Relaxed surfaces of MgPt7 (Fm-3m)

Miller indices refer to the conventional cell with roughly a = 7.9 Å. A slab's termination, or an adsorbate's site, needn't be the most stable one. Unless it was free, the lattice is the bulk crystal's, which may come from another functional.

A (111) slab (3 Mg and 21 Pt atoms), relaxed in r2SCAN with the first 8 atoms held:
24
Lattice="5.5628 0 0 -2.7814 4.8175 0 0 0 25.675" pbc="T T F"
Pt 0 1.606 11.702
Pt 2.781 1.606 11.702
Pt -1.391 4.015 11.702
Pt 1.391 4.015 11.702
Pt 1.391 0.803 13.973
Pt 4.172 0.803 13.973
Mg 0 3.212 13.973
Pt 2.781 3.212 13.973
Pt 1.381 0.797 7.174
Pt 4.182 0.797 7.174
Pt 0 3.212 7.18
Pt 2.781 3.223 7.174
Mg 0 0 9.371
Pt 2.781 0.003 9.45
Pt 1.393 2.407 9.45
Pt 4.17 2.407 9.45
Pt 0 0 16.237
Pt 2.781 0.01 16.238
Pt 1.399 2.404 16.238
Pt 4.164 2.404 16.238
Pt 0 1.595 18.487
Pt -1.4 4.02 18.487
Pt 1.4 4.02 18.487
Mg 2.781 1.606 18.76

A (331) slab (6 Mg and 42 Pt atoms), relaxed in r2SCAN with the first 24 atoms held:
48
Lattice="5.5628 0 0 2.7814 12.1239 0 0 0 26.0513" pbc="T T F"
Pt 2.781 3.829 10.77
Pt 5.563 3.829 10.77
Pt 4.172 9.891 10.77
Pt 6.954 9.891 10.77
Mg 0 0 11.672
Pt 2.781 0 11.672
Pt 1.391 6.062 11.672
Pt 4.172 6.062 11.672
Pt 1.391 2.233 12.574
Pt 4.172 2.233 12.574
Pt 2.781 8.295 12.574
Pt 5.563 8.295 12.574
Mg 2.781 4.467 13.477
Pt 5.563 4.467 13.477
Pt 4.172 10.529 13.477
Pt 6.954 10.529 13.477
Pt 2.781 0.638 14.379
Pt 5.563 0.638 14.379
Pt 4.172 6.7 14.379
Pt 6.954 6.7 14.379
Pt 1.391 2.871 15.282
Pt 4.172 2.871 15.282
Pt 2.781 8.933 15.282
Mg 5.563 8.933 15.282
Pt 1.395 1.058 7.412
Pt 4.167 1.058 7.412
Mg 2.781 3.36 7.861
Pt 5.563 3.309 8.098
Pt 1.376 5.466 9.002
Pt 4.187 5.466 9.002
Pt 5.563 11.462 9.008
Pt 2.781 11.457 9.061
Mg 5.563 7.796 9.597
Pt 2.781 7.669 9.893
Pt 1.396 1.63 9.953
Pt 4.167 1.63 9.953
Pt 4.167 11.15 16.095
Pt 6.959 11.15 16.095
Pt 2.781 5.066 16.178
Pt 5.563 5.073 16.19
Pt 2.781 1.301 17.04
Pt 4.183 7.266 17.067
Pt 6.943 7.266 17.067
Mg 5.563 1.491 17.25
Pt 5.563 9.427 17.9
Pt 2.781 9.452 17.932
Pt 4.164 11.702 18.637
Pt 6.962 11.702 18.637

A (110) slab (4 Mg and 28 Pt atoms), relaxed in r2SCAN:
32
Lattice="5.5628 0 0 0 7.867 0 0 0 25.4456" pbc="T T F"
Pt 1.401 1.958 7.404
Pt 4.162 1.958 7.404
Mg 2.781 4.104 8.278
Pt 0 3.947 8.571
Pt 0 7.802 8.608
Pt 2.781 7.831 8.583
Pt 1.4 5.867 9.831
Pt 4.163 5.867 9.831
Pt 1.397 1.968 10.039
Pt 4.166 1.968 10.039
Pt 0 3.976 11.332
Pt 2.781 3.954 11.317
Mg 0 7.837 11.312
Pt 2.781 7.825 11.35
Pt 1.386 1.97 12.735
Pt 4.177 1.97 12.735
Pt 1.395 5.904 12.711
Pt 4.167 5.904 12.711
Pt 0 0.021 14.129
Pt 2.781 0.043 14.114
Pt 0 3.892 14.095
Mg 2.781 3.904 14.133
Pt 1.385 5.901 15.406
Pt 4.178 5.901 15.406
Pt 1.381 1.933 15.614
Pt 4.181 1.933 15.614
Pt 2.781 3.869 16.838
Pt 2.781 0.013 16.875
Pt 0 3.898 16.862
Mg 0 0.17 17.168
Pt 1.381 5.891 18.041
Pt 4.182 5.891 18.041

A (211) slab (7 Mg and 49 Pt atoms), relaxed in r2SCAN with the first 24 atoms held:
56
Lattice="5.5628 0 0 0 13.626 0 0 0 24.758" pbc="T T F"
Mg 0 0 10.372
Pt 2.781 0 10.372
Pt 0 6.813 10.372
Pt 2.781 6.813 10.372
Pt 1.391 4.542 11.175
Pt 4.172 4.542 11.175
Pt 1.391 11.355 11.175
Pt 4.172 11.355 11.175
Pt 0 2.271 11.978
Pt 2.781 2.271 11.978
Pt 0 9.084 11.978
Mg 2.781 9.084 11.978
Pt 1.391 0 12.78
Pt 4.172 0 12.78
Pt 1.391 6.813 12.78
Pt 4.172 6.813 12.78
Mg 0 4.542 13.583
Pt 2.781 4.542 13.583
Pt 0 11.355 13.583
Pt 2.781 11.355 13.583
Pt 1.391 2.271 14.386
Pt 4.172 2.271 14.386
Pt 1.391 9.084 14.386
Pt 4.172 9.084 14.386
Mg 0 9.028 7.156
Pt 2.781 2.003 7.307
Pt 2.781 8.922 7.318
Pt 0 2.098 7.37
Pt 1.368 6.749 7.991
Pt 4.195 6.749 7.991
Pt 1.36 13.469 8.003
Pt 4.203 13.469 8.003
Mg 2.781 4.463 8.348
Pt 0 4.53 8.68
Pt 0 11.303 8.682
Pt 2.781 11.288 8.655
Pt 1.409 2.316 9.632
Pt 4.154 2.316 9.632
Pt 1.375 9.104 9.601
Pt 4.188 9.104 9.601
Pt 0 6.79 15.142
Pt 2.781 6.779 15.142
Pt 0 13.582 15.117
Mg 2.781 13.624 15.148
Pt 1.378 4.538 16.079
Pt 4.185 4.538 16.079
Pt 1.391 11.341 16.071
Pt 4.172 11.341 16.071
Pt 0 2.326 16.781
Pt 2.781 2.331 16.795
Pt 2.781 9.133 16.773
Mg 0 9.223 17.058
Pt 1.413 0.096 17.378
Pt 4.15 0.096 17.378
Pt 1.389 6.953 17.44
Pt 4.174 6.953 17.44
